Relaxed point defects in Li3Ga2N3 (R-3m)

Each is one defect in a periodic cell, named by the atoms that it adds and removes. Nearby atoms may have rearranged, and its site needn't be the most stable one. Unless it was free, the lattice is the bulk crystal's, which may come from another functional.

One N vacancy (Ga18Li27N26, charge +3), loosely relaxed in r2SCAN:
71
Lattice="-1.6412 -4.7378 8.2135 -3.2824 -3.7902 -8.2135 4.9236 -8.528 0" pbc="T T T"
N 0.046 -9.552 -8.183
Ga -1.59 -6.614 -6.244
Ga 0.01 -9.466 -6.136
N -1.624 -8.503 -5.632
N -3.247 -5.703 -5.57
N 0.004 -11.375 -5.534
Ga 1.657 -12.331 -5.134
Li -2.799 -7.409 -4.234
Li 0.027 -7.539 -4.111
Li -1.158 -5.022 -4.062
Li 1.551 -9.924 -3.988
N 1.634 -12.318 -2.815
N 0.019 -9.453 -2.588
N 3.253 -9.459 -2.647
N -1.613 -6.624 -2.642
N 1.618 -6.625 -2.583
N 0.003 -3.827 -2.643
Ga -3.27 -5.692 -2.153
Ga -1.633 -2.855 -2.153
Ga -0.009 -11.371 -2.085
Ga -1.634 -8.519 -2.083
Ga 1.636 -8.48 -1.975
Ga 0.012 -5.698 -1.948
Li 0.03 -15.131 -0.671
Li -3.311 -9.464 -0.706
Li 3.266 -9.524 -0.671
Li -1.633 -12.331 -0.499
Li 1.65 -12.328 -0.502
Li 0.011 -9.483 -0.499
Li -1.686 -6.643 -0.503
Li -0.018 -3.753 -0.503
Li 1.664 -6.651 -0.388
N 0.015 -11.384 -0.043
N -1.725 -8.53 -0.036
N 1.727 -8.536 0.031
N -3.303 -5.729 -0.004
N -0.012 -5.682 0.036
N -1.618 -2.809 -0.004
Li -1.662 -10.415 0.38
Li 0.022 -13.314 0.496
Li 1.689 -10.423 0.496
Li -0.008 -7.583 0.494
Li -1.647 -4.738 0.495
Li 1.636 -4.735 0.493
Li 3.313 -7.601 0.701
Li -3.261 -7.54 0.666
Li -0.027 -1.937 0.666
Ga -0.009 -11.368 1.941
Ga -1.634 -8.586 1.97
Ga 1.639 -14.211 2.147
Ga 3.277 -11.372 2.146
Ga 1.637 -8.547 2.079
Ga 0.01 -5.696 2.079
N 0.002 -13.24 2.635
N -1.615 -10.442 2.577
N 1.617 -10.443 2.635
N -3.252 -7.607 2.642
N -0.014 -7.614 2.582
N -1.63 -4.745 2.806
Li -1.547 -7.143 3.982
Li 1.16 -12.044 4.055
Li -0.024 -9.529 4.105
Li 1.643 -6.638 4.103
Li 2.803 -9.656 4.227
Ga -1.653 -4.735 5.125
N 0.001 -5.691 5.528
N 3.249 -11.359 5.565
N 1.628 -8.563 5.626
Ga -0.007 -7.599 6.13
Ga 1.591 -10.45 6.239
N -0.043 -7.515 8.177

One N vacancy (Ga18Li27N26, charge -3), loosely relaxed in r2SCAN:
71
Lattice="-1.6412 -4.7378 8.2135 -3.2824 -3.7902 -8.2135 4.9236 -8.528 0" pbc="T T T"
N -1.647 -6.623 -8.203
N -3.273 -3.796 -8.188
Ga 0.002 -9.482 -6.206
Ga -1.647 -6.64 -6.186
Ga 1.655 -12.323 -6.128
N -0.002 -11.37 -5.63
N -1.623 -8.531 -5.64
N -3.269 -5.697 -5.581
Li 1.622 -10.135 -4.078
Li -1.378 -4.891 -4.089
Li -1.547 -10.487 -4.034
Li -0.098 -7.649 -4.04
Li -3.338 -7.435 -4.004
N -1.574 -6.701 -2.651
N 0.086 -3.817 -2.65
N -0.035 -9.4 -2.634
N 3.292 -9.434 -2.627
N 1.666 -6.641 -2.566
Ga -1.887 -3.009 -2.253
Ga 0.197 -11.48 -2.237
Ga -3.256 -5.411 -2.247
Ga 0.017 -5.695 -2.052
Ga -1.648 -8.524 -2.049
Ga 1.642 -8.54 -2.042
Li 0.09 -15.116 -0.573
Li -1.571 -12.263 -0.555
Li -0.011 -9.561 -0.554
Li 3.286 -9.577 -0.577
Li -1.714 -6.595 -0.565
Li -0.075 -3.745 -0.571
Li -3.292 -9.472 -0.496
Li 1.652 -6.637 -0.496
Li 1.62 -12.311 -0.441
N -1.627 -14.208 0
N -1.651 -8.53 0.01
N 1.645 -8.542 -0.001
N -0.002 -5.684 -0.003
N 1.644 -14.209 0.111
N -0.01 -11.365 0.15
N 3.276 -11.377 0.108
Li -0.017 -7.587 0.444
Li 3.324 -7.603 0.439
Li 1.638 -4.716 0.443
Li 0.009 -13.259 0.513
Li -1.636 -10.426 0.528
Li 1.639 -10.434 0.51
Li -3.288 -7.572 0.511
Li -1.635 -4.741 0.489
Li -0.013 -1.894 0.51
Ga -1.635 -8.521 2.029
Ga 1.648 -8.526 2.008
Ga 1.66 -14.208 2.057
Ga 0 -11.369 2.098
Ga 3.286 -11.389 2.055
Ga 0.007 -5.688 2.056
N -1.665 -10.41 2.64
N -3.261 -7.587 2.633
N 0.013 -7.592 2.573
N -0.012 -13.288 2.677
N 1.656 -10.4 2.679
N -1.616 -4.752 2.67
Li 3.039 -9.605 4.132
Li 1.658 -12.327 4.17
Li 0.013 -9.373 4.169
Li -1.811 -6.672 4.22
N 3.258 -11.401 5.589
N 1.566 -8.529 5.583
N -0.007 -5.682 5.646
Ga 1.66 -10.412 6.172
Ga -0.011 -7.58 6.16
Ga -1.662 -4.729 6.153

One N vacancy (Ga18Li27N26, charge -1), relaxed in r2SCAN:
71
Lattice="-1.6412 -4.7378 8.2135 -3.2824 -3.7902 -8.2135 4.9236 -8.528 0" pbc="T T T"
N -3.274 -3.797 -8.179
Ga -0.015 -9.477 -6.198
Ga -1.63 -6.643 -6.2
Ga 1.653 -12.323 -6.121
N -0.004 -11.369 -5.606
N -1.629 -8.523 -5.627
N -3.252 -5.694 -5.581
Li 1.613 -10.126 -4.095
Li 0.068 -7.564 -4.121
Li -3.286 -7.455 -4.06
Li -1.415 -4.864 -4.12
Li -1.466 -10.522 -4.013
N 0.018 -9.502 -2.617
N 3.31 -9.361 -2.618
N -1.716 -6.57 -2.606
N 1.573 -6.608 -2.583
N -0.047 -3.761 -2.614
Ga 1.431 -14.073 -2.088
Ga 0.245 -11.566 -2.055
Ga -1.64 -8.516 -2.07
Ga -1.836 -2.76 -2.14
Ga 1.639 -8.504 -2.032
Ga -0.052 -5.652 -2.014
Li -0.003 -9.523 -0.558
Li -0.007 -15.175 -0.489
Li -1.617 -12.3 -0.547
Li -3.272 -9.482 -0.494
Li 3.294 -9.482 -0.5
Li -1.71 -6.607 -0.542
Li 1.615 -6.624 -0.479
Li -0.054 -3.74 -0.541
Li 1.699 -12.336 -0.376
N 1.631 -14.225 0.048
N 0.026 -11.388 0.015
N -1.636 -8.532 -0.021
N 1.637 -8.523 -0.002
N -0.018 -5.676 0.007
N 3.269 -5.689 0
N 3.296 -11.356 0.062
Li -0.009 -13.28 0.478
Li -1.615 -10.437 0.477
Li 1.654 -10.408 0.482
Li -3.284 -7.591 0.494
Li -0.021 -7.575 0.453
Li 3.294 -7.594 0.489
Li -1.616 -4.749 0.519
Li 1.621 -4.723 0.458
Li 0.011 -1.887 0.501
Ga 1.65 -14.225 2.035
Ga 0.038 -11.388 2.044
Ga 3.304 -11.37 2.037
Ga -1.625 -8.529 2.007
Ga 1.635 -8.516 2.014
Ga 0.007 -5.687 2.072
N -0.007 -13.282 2.62
N -1.617 -10.433 2.59
N 1.654 -10.409 2.623
N -3.255 -7.593 2.613
N 0.002 -7.592 2.584
N -1.64 -4.74 2.633
Li 2.989 -9.612 4.117
Li -0.001 -9.491 4.104
Li -1.725 -6.673 4.14
Li 1.812 -12.421 4.158
N 3.191 -11.446 5.601
N 1.645 -8.541 5.597
N 0.005 -5.686 5.63
Ga -0.008 -7.585 6.146
Ga 1.601 -10.441 6.18
Ga -1.626 -4.747 6.192
N 0.006 -7.58 8.202

One N vacancy (Ga18Li27N26, charge +2, atomic moments summing to 0.4 μB), loosely relaxed in r2SCAN:
71
Lattice="-1.6412 -4.7378 8.2135 -3.2824 -3.7902 -8.2135 4.9236 -8.528 0" pbc="T T T"
N 0.04 -9.546 -8.183
Ga -1.602 -6.61 -6.255
Ga 0.009 -9.473 -6.155
N -1.625 -8.502 -5.637
N -0.012 -11.367 -5.509
N -3.246 -5.719 -5.55
Ga 1.658 -12.33 -5.205
Li -2.818 -7.404 -4.226
Li 0.021 -7.55 -4.11
Li -1.183 -5.007 -4.054
Li 1.567 -9.937 -3.997
N 1.634 -12.319 -2.773
N 3.241 -9.466 -2.67
N 0.021 -9.454 -2.583
N -1.619 -6.625 -2.628
N 1.624 -6.628 -2.579
N 0 -3.822 -2.629
Ga -0.004 -11.374 -2.084
Ga -1.637 -8.525 -2.065
Ga -3.284 -5.69 -2.121
Ga -1.642 -2.847 -2.121
Ga 1.647 -8.489 -1.965
Ga 0.013 -5.698 -1.94
Li 0.026 -15.268 -0.662
Li 3.384 -9.451 -0.662
Li -3.409 -9.406 -0.696
Li -1.632 -12.332 -0.493
Li 1.651 -12.328 -0.487
Li 0.012 -9.482 -0.493
Li -1.705 -6.657 -0.475
Li -0.015 -3.73 -0.476
Li 1.682 -6.661 -0.366
N 0.013 -11.383 -0.043
N -1.716 -8.532 -0.037
N 1.719 -8.534 0.031
N -3.304 -5.731 -0.003
N -0.01 -5.683 0.037
N -1.617 -2.807 -0.003
Li -1.679 -10.405 0.36
Li 0.018 -13.336 0.469
Li 1.708 -10.409 0.469
Li -0.009 -7.583 0.486
Li -1.648 -4.737 0.48
Li 1.635 -4.734 0.487
Li 3.413 -7.659 0.69
Li -3.381 -7.615 0.655
Li -0.023 -1.798 0.655
Ga -0.01 -11.367 1.933
Ga -1.644 -8.577 1.958
Ga 1.645 -14.22 2.115
Ga 3.287 -11.375 2.115
Ga 1.641 -8.542 2.06
Ga 0.007 -5.693 2.077
N 0.003 -13.244 2.622
N -1.621 -10.438 2.573
N 1.622 -10.441 2.622
N -0.017 -7.613 2.577
N -3.238 -7.6 2.663
N -1.631 -4.746 2.766
Li 1.185 -12.059 4.047
Li -1.563 -7.129 3.99
Li -0.018 -9.517 4.104
Li 1.643 -6.638 4.103
Li 2.822 -9.662 4.219
Ga -1.654 -4.735 5.198
N 3.249 -11.347 5.544
N 0.016 -5.699 5.503
N 1.628 -8.564 5.63
Ga -0.006 -7.592 6.148
Ga 1.606 -10.455 6.249
N -0.037 -7.52 8.176

One N vacancy (Ga18Li27N26, charge -2, atomic moments summing to 0.7 μB), loosely relaxed in r2SCAN:
71
Lattice="-1.6412 -4.7378 8.2135 -3.2824 -3.7902 -8.2135 4.9236 -8.528 0" pbc="T T T"
N -3.274 -3.796 -8.182
Ga -0.012 -9.477 -6.206
Ga -1.634 -6.641 -6.194
Ga 1.654 -12.324 -6.128
N -0.004 -11.367 -5.612
N -1.631 -8.526 -5.634
N -3.257 -5.697 -5.58
Li 1.588 -10.139 -4.083
Li 0.021 -7.572 -4.08
Li -1.431 -4.868 -4.095
Li -1.477 -10.516 -4.019
Li -3.292 -7.429 -4.028
N -0.009 -9.444 -2.62
N 3.306 -9.389 -2.621
N -1.639 -6.644 -2.625
N 1.611 -6.622 -2.577
N 0.026 -3.792 -2.63
Ga -3.39 -5.484 -2.159
Ga -1.846 -2.869 -2.196
Ga 0.193 -11.514 -2.105
Ga -1.645 -8.52 -2.063
Ga 1.648 -8.519 -2.039
Ga -0.023 -5.671 -2.025
Li -0.007 -9.525 -0.552
Li -1.713 -6.605 -0.553
Li -0.062 -3.741 -0.553
Li 0.038 -15.15 -0.535
Li -1.611 -12.292 -0.546
Li -3.278 -9.479 -0.496
Li 3.293 -9.527 -0.54
Li 1.63 -6.629 -0.489
Li 1.675 -12.327 -0.407
N -3.281 -11.367 0.002
N -1.643 -8.532 -0.003
N 1.641 -8.529 -0.001
N -0.014 -5.679 0.006
N 3.279 -5.687 -0.001
N 1.638 -14.218 0.074
N 0.008 -11.376 0.057
N 3.288 -11.366 0.086
Li -0.001 -13.272 0.481
Li -1.624 -10.433 0.494
Li 1.649 -10.418 0.487
Li -3.285 -7.583 0.499
Li -0.022 -7.576 0.454
Li 3.307 -7.598 0.466
Li -1.626 -4.746 0.509
Li 1.622 -4.722 0.455
Li 0.002 -1.891 0.504
Ga 1.649 -14.22 2.04
Ga 3.295 -11.374 2.044
Ga -1.631 -8.528 2.016
Ga 1.638 -8.517 2.01
Ga 0.023 -11.381 2.058
Ga 0.003 -5.687 2.07
N -0.014 -13.284 2.638
N -1.634 -10.425 2.611
N 1.651 -10.401 2.64
N -3.258 -7.592 2.621
N 0.003 -7.591 2.58
N -1.636 -4.743 2.651
Li 1.791 -12.409 4.147
Li 3.004 -9.584 4.13
Li -0.011 -9.462 4.137
Li -1.759 -6.685 4.176
N 3.218 -11.431 5.596
N 1.597 -8.539 5.595
N 0 -5.686 5.643
Ga 1.628 -10.434 6.173
Ga -0.01 -7.582 6.152
Ga -1.638 -4.741 6.177

One Li vacancy (Ga18Li26N27, charge -1), relaxed in r2SCAN:
71
Lattice="-1.6412 -4.7378 8.2135 -3.2824 -3.7902 -8.2135 4.9236 -8.528 0" pbc="T T T"
N -1.639 -6.632 -8.207
N -3.28 -3.79 -8.205
Ga 1.645 -12.318 -6.176
Ga 0.043 -9.459 -6.221
Ga -1.631 -6.638 -6.169
N 0.005 -11.371 -5.64
N -1.622 -8.534 -5.635
N -3.273 -5.688 -5.607
Li 0.053 -13.252 -4.082
Li -1.556 -10.469 -4.125
Li 1.655 -10.478 -4.083
Li 0.038 -7.577 -4.129
Li -3.316 -7.473 -4.053
Li -1.706 -4.7 -4.071
N 1.636 -12.314 -2.679
N -0.001 -9.485 -2.592
N 3.274 -9.488 -2.585
N -1.657 -6.618 -2.585
N 1.636 -6.629 -2.601
N -0.02 -3.784 -2.585
Ga 0.049 -11.4 -1.958
Ga -1.642 -8.523 -2.04
Ga 1.638 -8.534 -2.042
Ga -0.013 -5.678 -2.037
Ga -3.284 -5.612 -1.944
Ga -1.705 -2.878 -1.944
Li -0.001 -15.173 -0.47
Li -1.659 -12.314 -0.476
Li -3.283 -9.475 -0.506
Li -0.012 -9.461 -0.477
Li 3.293 -9.467 -0.47
Li -1.635 -6.648 -0.471
Li 1.638 -6.63 -0.505
Li 0.016 -3.786 -0.471
N -1.626 -14.206 -0.015
N -0.075 -11.326 0.003
N -1.64 -8.529 0.006
N 1.644 -8.543 -0.015
N -3.279 -5.772 0.011
N -0.011 -5.677 -0.004
N -1.564 -2.8 0.01
Li 0.166 -13.17 0.332
Li 1.643 -10.609 0.333
Li -1.78 -4.656 0.351
Li -1.668 -10.406 0.493
Li -3.274 -7.616 0.498
Li 0.009 -7.575 0.493
Li 3.281 -7.577 0.484
Li 1.643 -4.745 0.492
Li 0.036 -1.882 0.498
Ga 1.646 -14.218 2.004
Ga 0.004 -11.37 1.992
Ga 3.29 -11.37 2.003
Ga 1.65 -8.568 1.993
Ga -1.629 -8.531 2.045
Ga -0.02 -5.672 2.029
N 0.022 -13.257 2.59
N -1.631 -10.427 2.604
N 1.648 -10.441 2.592
N -3.273 -7.585 2.607
N 0.017 -7.59 2.578
N -1.651 -4.73 2.599
Li 1.639 -12.317 4.056
Li 0.019 -9.509 4.085
Li -1.75 -6.657 4.162
N 3.289 -11.357 5.628
N 1.648 -8.523 5.621
N -0.008 -5.679 5.633
Ga 1.646 -10.418 6.171
Ga -0.005 -7.581 6.173
Ga -1.65 -4.732 6.183

One Ga vacancy (Ga17Li27N27, charge -3), loosely relaxed in r2SCAN:
71
Lattice="-1.6412 -4.7378 8.2135 -3.2824 -3.7902 -8.2135 4.9236 -8.528 0" pbc="T T T"
Ga -0.009 -9.51 -6.144
Ga -1.666 -6.637 -6.147
N -1.63 -8.531 -5.621
N -0.133 -11.293 -5.47
N -3.271 -5.85 -5.491
Li 0.386 -13.08 -4.488
Li 1.672 -10.848 -4.48
Li -2.014 -4.523 -4.468
Li -1.619 -10.436 -4.129
Li -0.016 -7.574 -4.11
Li -3.278 -7.489 -4.133
N 1.638 -12.318 -2.658
N 3.261 -9.488 -2.669
N -0.026 -9.457 -2.559
N -1.647 -6.653 -2.552
N 1.63 -6.63 -2.588
N 0.012 -3.782 -2.551
Ga -0.013 -11.368 -2.083
Ga 1.646 -8.549 -2.06
Ga -3.293 -5.694 -2.059
Ga -1.639 -2.834 -2.059
Ga -1.66 -8.535 -2.004
Ga -0.022 -5.676 -1.995
Li -0.004 -15.198 -0.539
Li -1.637 -12.321 -0.485
Li 1.631 -12.315 -0.509
Li -3.312 -9.463 -0.508
Li 0.003 -9.483 -0.485
Li 3.311 -9.457 -0.54
Li -1.723 -6.681 -0.416
Li 1.72 -6.681 -0.445
Li -0.001 -3.7 -0.417
N -1.619 -14.224 0.006
N 1.621 -14.213 -0.007
N -3.274 -11.351 0.026
N 0.006 -11.376 -0.025
N 3.271 -11.356 -0.006
N -1.656 -8.548 0.026
N 1.66 -8.545 0.006
N 0 -5.688 0.019
Li 0.003 -13.293 0.499
Li -1.649 -10.42 0.509
Li 1.666 -10.414 0.5
Li 0.009 -7.592 0.501
Li -1.65 -4.734 0.491
Li 1.654 -4.743 0.501
Li -3.521 -7.726 0.742
Li 3.527 -7.723 0.736
Li 0.003 -1.617 0.743
Ga 0.012 -11.377 2.016
Ga 1.66 -14.25 2.061
Ga 3.322 -11.372 2.062
Ga -1.651 -8.506 2.067
Ga 1.666 -8.503 2.07
Ga 0 -5.689 2.068
N 0.01 -13.256 2.573
N -1.616 -10.44 2.584
N 1.639 -10.436 2.576
N 0.007 -7.592 2.593
N -1.645 -4.739 2.583
N -3.138 -7.509 2.722
Li 1.669 -12.338 4.069
Li -0.011 -9.471 4.104
Li -1.721 -6.681 4.08
N 3.279 -11.351 5.546
N 0.035 -5.709 5.558
N 1.609 -8.521 5.654
Ga -1.635 -4.745 6.125
Ga 1.659 -10.422 6.154
Ga -0.007 -7.567 6.207
N -1.635 -4.743 7.992

One Ga vacancy (Ga17Li27N27, charge -2, atomic moments summing to 0.7 μB), loosely relaxed in r2SCAN:
71
Lattice="-1.6412 -4.7378 8.2135 -3.2824 -3.7902 -8.2135 4.9236 -8.528 0" pbc="T T T"
N -1.641 -6.606 -8.185
Ga 0.006 -9.508 -6.13
Ga -1.656 -6.643 -6.135
N -1.622 -8.54 -5.617
N -0.114 -11.306 -5.485
N -3.266 -5.856 -5.492
Li 0.397 -13.083 -4.476
Li 1.683 -10.85 -4.466
Li -1.99 -4.535 -4.459
Li -1.609 -10.443 -4.127
Li -0.012 -7.554 -4.108
Li -3.279 -7.48 -4.134
N 1.629 -12.313 -2.66
N 3.254 -9.489 -2.664
N -0.034 -9.457 -2.562
N -1.648 -6.65 -2.557
N 1.624 -6.626 -2.593
N 0.008 -3.78 -2.557
Ga -0.016 -11.365 -2.08
Ga 1.637 -8.544 -2.075
Ga -3.284 -5.685 -2.066
Ga -1.644 -2.845 -2.064
Ga -1.658 -8.524 -2.015
Ga -0.026 -5.673 -1.998
Li 0.023 -15.182 -0.559
Li 3.307 -9.484 -0.555
Li -1.63 -12.325 -0.491
Li 1.633 -12.316 -0.508
Li -3.291 -9.469 -0.514
Li 0.009 -9.485 -0.49
Li 1.715 -6.679 -0.458
Li -1.717 -6.676 -0.42
Li -0.003 -3.705 -0.418
N -1.612 -14.24 0.005
N 1.623 -14.217 -0.005
N 0.001 -11.375 -0.022
N 3.274 -11.355 -0.004
N -1.664 -8.545 0.028
N 1.674 -8.544 0.006
N 0.004 -5.689 0.019
Li 0.005 -13.292 0.505
Li -1.65 -10.42 0.52
Li 1.664 -10.417 0.506
Li 0.01 -7.587 0.506
Li -1.649 -4.735 0.493
Li 1.649 -4.747 0.507
Li 3.485 -7.704 0.725
Li -3.527 -7.718 0.762
Li -0.01 -1.614 0.768
Ga 0.012 -11.378 2.019
Ga 1.668 -14.248 2.067
Ga 3.322 -11.38 2.068
Ga -1.642 -8.51 2.077
Ga 1.67 -8.519 2.082
Ga 0.002 -5.69 2.069
N 0.018 -13.258 2.577
N -1.614 -10.44 2.589
N 1.642 -10.445 2.579
N 0.018 -7.594 2.599
N -1.637 -4.743 2.591
N -3.13 -7.514 2.72
Li 1.643 -12.324 4.053
Li -0.028 -9.481 4.104
Li -1.729 -6.687 4.079
N 3.277 -11.345 5.552
N 0.006 -5.692 5.59
N 1.604 -8.513 5.653
Ga 1.651 -10.417 6.135
Ga -1.662 -4.729 6.075
Ga -0.016 -7.571 6.197
N -1.638 -4.743 7.98

One interstitial N atom (Ga18Li27N28, charge +1, atomic moments summing to 1.4 μB), loosely relaxed in r2SCAN:
73
Lattice="-1.6412 -4.7378 8.2135 -3.2824 -3.7902 -8.2135 4.9236 -8.528 0" pbc="T T T"
N -3.271 -4.108 -7.664
Ga 0.024 -9.464 -6.161
Ga -1.568 -6.64 -6.191
Ga 1.667 -12.369 -5.624
N -1.613 -8.529 -5.623
N -0.001 -11.353 -5.537
N -3.231 -5.795 -5.487
Li -2.935 -7.476 -4.207
Li -1.626 -10.416 -4.115
Li 0.069 -7.607 -4.081
Li -1.291 -4.901 -4.075
Li 1.642 -10.144 -4.014
N 3.259 -9.471 -2.671
N 1.648 -12.278 -2.641
N 0.023 -9.447 -2.585
N -1.62 -6.626 -2.631
N 1.643 -6.64 -2.603
N 0.014 -3.808 -2.637
Ga -3.253 -5.637 -2.161
Ga 0.013 -11.353 -2.057
Ga -1.632 -2.843 -2.079
Ga -1.635 -8.522 -2.045
Ga 1.665 -8.514 -1.983
Ga 0.023 -5.706 -1.995
Li 0.03 -14.92 -0.682
Li -3.357 -9.468 -0.572
Li 3.377 -9.488 -0.551
Li -1.62 -12.31 -0.498
Li 1.654 -12.314 -0.505
Li 0.022 -9.468 -0.482
Li -1.683 -6.62 -0.497
Li 0.003 -3.797 -0.542
Li 1.683 -6.638 -0.428
N -1.616 -14.2 0.011
N 1.644 -14.19 -0.001
N 0.015 -11.35 -0.01
N -1.679 -8.518 -0.03
N 1.707 -8.524 0.015
N 0.013 -5.691 -0.004
N -1.616 -2.851 -0.013
Li -1.655 -10.403 0.415
Li 0.026 -13.243 0.528
Li 1.711 -10.421 0.482
Li -3.349 -7.554 0.537
Li 0.005 -7.575 0.466
Li -1.626 -4.727 0.49
Li 1.649 -4.731 0.484
Li 3.385 -7.573 0.559
Li -0.001 -2.12 0.668
Ga 0.007 -11.335 1.981
Ga -1.638 -8.528 1.967
Ga 1.662 -8.52 2.03
Ga 0.014 -5.689 2.042
Ga 1.662 -14.199 2.065
Ga 3.283 -11.404 2.145
N 0.015 -13.234 2.623
N -1.615 -10.402 2.589
N 1.65 -10.416 2.616
N 0.004 -7.596 2.569
N -1.619 -4.763 2.627
N -3.231 -7.571 2.657
Li -1.615 -6.892 3.998
Li 1.322 -12.143 4.062
Li -0.041 -9.431 4.067
Li 2.959 -9.569 4.191
N 3.258 -11.246 5.474
N 0.026 -5.688 5.523
N 1.64 -8.514 5.609
Ga -1.641 -4.672 5.614
Ga 0.005 -7.577 6.148
Ga 1.594 -10.402 6.18
N 3.299 -12.933 7.652
N 0.004 -7.579 8.19

One interstitial N atom (Ga18Li27N28, charge +3), loosely relaxed in r2SCAN:
73
Lattice="-1.6412 -4.7378 8.2135 -3.2824 -3.7902 -8.2135 4.9236 -8.528 0" pbc="T T T"
N 0.02 -9.503 -8.166
Ga -1.594 -6.617 -6.238
Ga 0.008 -9.461 -6.121
N -1.628 -8.5 -5.609
N -0.009 -11.364 -5.518
N -3.23 -5.711 -5.545
Ga 1.659 -12.325 -5.129
Li -2.783 -7.391 -4.219
Li -1.597 -10.461 -4.1
Li 0.033 -7.559 -4.108
Li -1.173 -5.02 -4.051
Li 1.567 -9.935 -3.979
N 1.629 -12.305 -2.772
N 3.238 -9.461 -2.675
N 0.028 -9.451 -2.589
N -1.624 -6.625 -2.618
N 1.597 -6.619 -2.574
N -0.005 -3.833 -2.629
Ga -3.277 -5.671 -2.168
Ga -0.002 -11.362 -2.071
Ga -1.621 -8.524 -2.088
Ga -1.637 -2.844 -2.148
Ga 1.647 -8.478 -1.969
Ga 0.001 -5.695 -1.921
N -4.231 -8.106 -0.922
Li -0.004 -14.933 -0.587
Li -3.154 -9.593 -0.627
Li 3.255 -9.522 -0.635
Li -1.627 -12.327 -0.492
Li 1.66 -12.314 -0.496
Li 0.025 -9.478 -0.492
Li -1.698 -6.637 -0.478
Li -0.019 -3.744 -0.472
Li 1.663 -6.646 -0.371
N 1.638 -14.199 0.04
N 0.026 -11.375 -0.03
N -1.662 -8.542 -0.025
N 1.703 -8.53 0.039
N -1.62 -2.816 0.021
N -0.013 -5.679 0.062
Li -1.61 -10.441 0.441
Li 1.689 -10.423 0.506
Li -0.006 -7.578 0.495
Li -1.64 -4.726 0.515
Li 1.635 -4.733 0.507
Li 0.025 -13.252 0.553
Li 3.336 -7.614 0.678
Li -3.275 -7.54 0.681
Li -0.023 -1.869 0.651
Ga 0 -11.352 1.965
Ga -1.627 -8.578 1.974
Ga 1.636 -8.538 2.07
Ga 0.015 -5.698 2.104
Ga 1.641 -14.203 2.167
Ga 3.29 -11.351 2.154
N -1.615 -10.435 2.588
N 1.618 -10.433 2.648
N -0.014 -7.613 2.601
N 0.002 -13.226 2.653
N -3.234 -7.6 2.664
N -1.626 -4.732 2.82
Li -1.564 -7.172 3.998
Li 1.146 -12.027 4.078
Li -0.032 -9.511 4.098
Li 2.795 -9.593 4.213
Ga -1.672 -4.739 4.981
N 3.226 -11.321 5.522
N 0.014 -5.719 5.495
N 1.635 -8.558 5.625
Ga -0.01 -7.62 6.12
Ga 1.569 -10.443 6.231
N 3.242 -13.291 8.071
N -0.013 -7.556 8.19

One interstitial N atom (Ga18Li27N28, charge -1), loosely relaxed in r2SCAN:
73
Lattice="-1.6412 -4.7378 8.2135 -3.2824 -3.7902 -8.2135 4.9236 -8.528 0" pbc="T T T"
Ga 1.643 -12.343 -6.256
Ga 0.038 -9.468 -6.183
Ga -1.65 -6.649 -6.21
N -3.301 -5.713 -5.681
N 0.015 -11.375 -5.632
N -1.631 -8.543 -5.647
Li -1.628 -4.79 -4.251
Li -0.04 -7.525 -4.168
Li 0.079 -13.34 -4.125
Li -1.633 -10.416 -4.111
Li 1.38 -10.694 -4.03
N 3.315 -10.087 -3.539
N 1.562 -12.341 -2.689
N -1.606 -6.647 -2.699
N -0.007 -9.487 -2.613
N 1.627 -6.534 -2.597
N 0.067 -3.842 -2.61
N 3.268 -8.991 -2.524
Ga -1.65 -2.962 -2.252
Ga -1.648 -8.523 -2.08
Ga -3.274 -5.683 -2.088
Ga -0.014 -11.387 -2.008
Ga 1.544 -8.411 -2.048
Ga -0.015 -5.685 -2.035
Li 1.659 -12.331 -0.584
Li 3.267 -9.435 -0.6
Li -1.656 -6.633 -0.551
Li 0.021 -15.112 -0.509
Li 0 -9.469 -0.505
Li -3.277 -9.425 -0.469
Li 1.642 -6.595 -0.474
Li -0.061 -3.81 -0.503
Li -1.59 -12.343 -0.422
N -3.264 -5.689 -0.203
N 3.269 -11.344 -0.135
N -1.621 -14.207 0.004
N 0.024 -11.374 -0.005
N -1.624 -8.528 -0.048
N 1.623 -8.493 0.001
N -0.018 -5.683 0.002
N 1.641 -2.843 0.002
Li 1.655 -10.405 0.422
Li -0.02 -1.888 0.398
Li -1.626 -10.432 0.461
Li -0.01 -7.563 0.475
Li 3.287 -7.573 0.465
Li -3.268 -7.444 0.527
Li -1.774 -4.822 0.542
Li 1.636 -4.741 0.482
Li 0.184 -13.334 0.584
Ga 3.264 -11.381 1.946
Ga 0.029 -11.387 2.014
Ga -1.63 -8.56 1.971
Ga 1.64 -8.521 2.023
Ga -0.019 -5.678 2.021
N -3.274 -7.741 2.478
N 0.004 -13.247 2.618
N -1.629 -10.452 2.56
N 1.657 -10.42 2.564
N -0.011 -7.584 2.601
N -1.616 -4.697 2.577
Ga 1.664 -14.33 2.816
Li -0.124 -3.721 4.021
Li 1.65 -12.051 4.244
Li -0.073 -9.51 4.154
Li -1.327 -6.891 4.222
N 3.282 -11.295 5.506
N 1.633 -8.497 5.634
N -0.014 -5.699 5.611
Ga 1.66 -10.375 6.198
Ga 0.017 -7.592 6.246
Ga -1.568 -4.618 6.174
N 3.284 -13.235 8.177
